Relaxed structures: Pmmn Ag3Sn(001) on Fm-3m TiC(100)

2 cells of Ag3Sn(001) on 6 of TiC(100), with [010] along [011]; the film is strained by +1.6% and −3.7% in the plane and +1.5% along its normal. The learned potential PET-MAD placed the film on the substrate, for up to three pairs of terminations. DFT then relaxed up to 6 Å on each side of the interface, with the rest of the substrate held and the rest of the film rigid, and the same atoms of each slab alone.

The interface (36 Ag, 36 C, 12 Sn and 36 Ti atoms), relaxed in r2SCAN+rVV10:
120
Lattice="6.1178 0 0 0 9.1767 0 0 0 40.32" pbc="T T F"
C 3.058 0 6.689
C 6.117 0 6.689
C 3.058 3.059 6.689
C 6.117 3.059 6.689
C 3.058 6.118 6.689
C 6.117 6.118 6.689
Ti 1.528 1.53 6.789
Ti 4.587 1.53 6.789
Ti 1.528 4.589 6.789
Ti 4.587 4.589 6.789
Ti 1.528 7.648 6.789
Ti 4.587 7.648 6.789
Ti 3.058 0.002 8.878
Ti 6.117 0.002 8.878
C 1.528 1.529 8.862
C 4.587 1.529 8.862
Ti 3.058 3.061 8.878
Ti 6.117 3.061 8.878
C 1.528 4.588 8.862
C 4.587 4.588 8.862
Ti 3.058 6.12 8.878
Ti 6.117 6.12 8.878
C 1.528 7.647 8.862
C 4.587 7.647 8.862
C 0 -0.001 11.015
C 3.059 -0.001 11.015
Ti 1.528 1.532 11.023
Ti 4.587 1.532 11.023
C 0 3.058 11.015
C 3.059 3.058 11.015
Ti 1.528 4.591 11.023
Ti 4.587 4.591 11.023
C 0 6.117 11.015
C 3.059 6.117 11.015
Ti 1.528 7.65 11.023
Ti 4.587 7.65 11.023
Ti 3.06 0.006 13.166
Ti 6.115 0.006 13.166
C 1.529 1.535 13.194
C 4.588 1.533 13.195
Ti 0 3.059 13.177
Ti 3.058 3.059 13.177
C 1.529 4.585 13.194
C 4.588 4.587 13.195
Ti 3.06 6.113 13.166
Ti 6.115 6.112 13.166
C 1.529 7.648 13.185
C 4.588 7.648 13.181
C 0.001 0.002 15.344
C 3.057 0.002 15.344
Ti 1.529 1.53 15.321
Ti 4.588 1.53 15.326
Ti 1.529 4.589 15.321
Ti 4.588 4.589 15.326
C 0.001 6.117 15.344
C 3.057 6.117 15.344
Ti 1.529 7.648 15.276
Ti 4.588 7.648 15.287
C 3.061 3.059 15.394
C 6.115 3.059 15.394
Ti 0.008 6.152 17.396
Ti 3.051 6.152 17.396
Ti 0.008 9.143 17.395
Ti 3.051 9.143 17.396
C 1.529 1.518 17.539
Ti 0.018 3.059 17.47
Ti 3.04 3.059 17.47
C 1.529 4.601 17.539
C 1.529 7.648 17.532
C 4.588 7.648 17.497
C 4.588 1.516 17.555
C 4.588 4.603 17.555
Sn 4.589 0.954 19.744
Sn 4.589 5.163 19.744
Ag 1.531 0.942 19.75
Ag 1.531 5.175 19.75
Ag 0.041 7.647 20.308
Ag 3.024 7.647 20.315
Ag 3.072 3.058 20.788
Ag 6.107 3.058 20.787
Ag 0.029 0.685 22.269
Ag 3.035 0.686 22.272
Ag 0.029 5.431 22.269
Ag 3.035 5.429 22.272
Sn 1.532 7.646 23.146
Ag 4.591 7.646 23.11
Sn 1.531 3.058 23.209
Ag 4.591 3.058 23.255
Sn 4.594 0.764 24.948
Sn 4.594 5.352 24.948
Ag 1.535 0.764 24.978
Ag 1.535 5.352 24.978
Ag 0.004 3.059 25.833
Ag 3.065 3.057 25.833
Ag 0.004 7.647 25.833
Ag 3.065 7.645 25.833
Ag 0.006 0.763 27.541
Ag 3.064 0.764 27.542
Ag 0.006 5.351 27.541
Ag 3.064 5.353 27.542
Sn 1.535 3.057 28.427
Ag 4.594 3.058 28.396
Sn 1.535 7.645 28.427
Ag 4.594 7.646 28.396
Ag 1.533 0.763 30.228
Sn 4.591 0.764 30.166
Ag 1.533 5.351 30.228
Sn 4.591 5.353 30.166
Ag 0.03 3.058 31.036
Ag 3.032 3.059 31.04
Ag 0.03 7.646 31.036
Ag 3.032 7.647 31.04
Ag 0.043 0.767 32.795
Ag 3.027 0.766 32.8
Ag 0.043 5.355 32.795
Ag 3.027 5.354 32.8
Ag 4.594 3.059 33.449
Ag 4.594 7.647 33.449
Sn 1.53 3.064 33.688
Sn 1.53 7.652 33.688

The strained slab of Pmmn Ag3Sn(001) alone (36 Ag and 12 Sn atoms), relaxed in r2SCAN+rVV10:
48
Lattice="6.1178 0 0 0 9.1767 0 0 0 28" pbc="T T F"
Sn 4.601 0.763 6.938
Sn 4.6 5.352 6.937
Ag 1.544 0.763 7.261
Ag 1.544 5.351 7.261
Ag 3.117 3.057 7.912
Ag 6.087 3.058 7.909
Ag 3.117 7.646 7.913
Ag 6.087 7.646 7.909
Ag 3.113 0.762 9.64
Ag 6.089 0.762 9.636
Ag 3.113 5.351 9.64
Ag 6.088 5.351 9.636
Sn 1.542 3.056 10.46
Ag 4.602 3.056 10.479
Sn 1.543 7.644 10.459
Ag 4.603 7.645 10.479
Ag 1.544 0.761 12.292
Sn 4.604 0.761 12.263
Ag 1.544 5.35 12.292
Sn 4.604 5.35 12.263
Ag 0.013 3.056 13.148
Ag 3.074 3.055 13.148
Ag 0.013 7.645 13.148
Ag 3.074 7.643 13.148
Ag 0.015 0.76 14.856
Ag 3.073 0.762 14.856
Ag 0.015 5.349 14.856
Ag 3.073 5.35 14.856
Sn 1.544 3.055 15.742
Ag 4.603 3.055 15.711
Sn 1.544 7.643 15.742
Ag 4.603 7.644 15.711
Ag 1.542 0.76 17.542
Sn 4.6 0.762 17.481
Ag 1.542 5.349 17.542
Sn 4.6 5.35 17.481
Ag 0.039 3.056 18.351
Ag 3.041 3.057 18.354
Ag 0.039 7.644 18.351
Ag 3.041 7.645 18.354
Ag 0.052 0.765 20.11
Ag 3.036 0.763 20.115
Ag 0.052 5.353 20.11
Ag 3.036 5.352 20.115
Ag 4.603 3.057 20.764
Ag 4.603 7.645 20.764
Sn 1.539 3.061 21.003
Sn 1.539 7.65 21.003
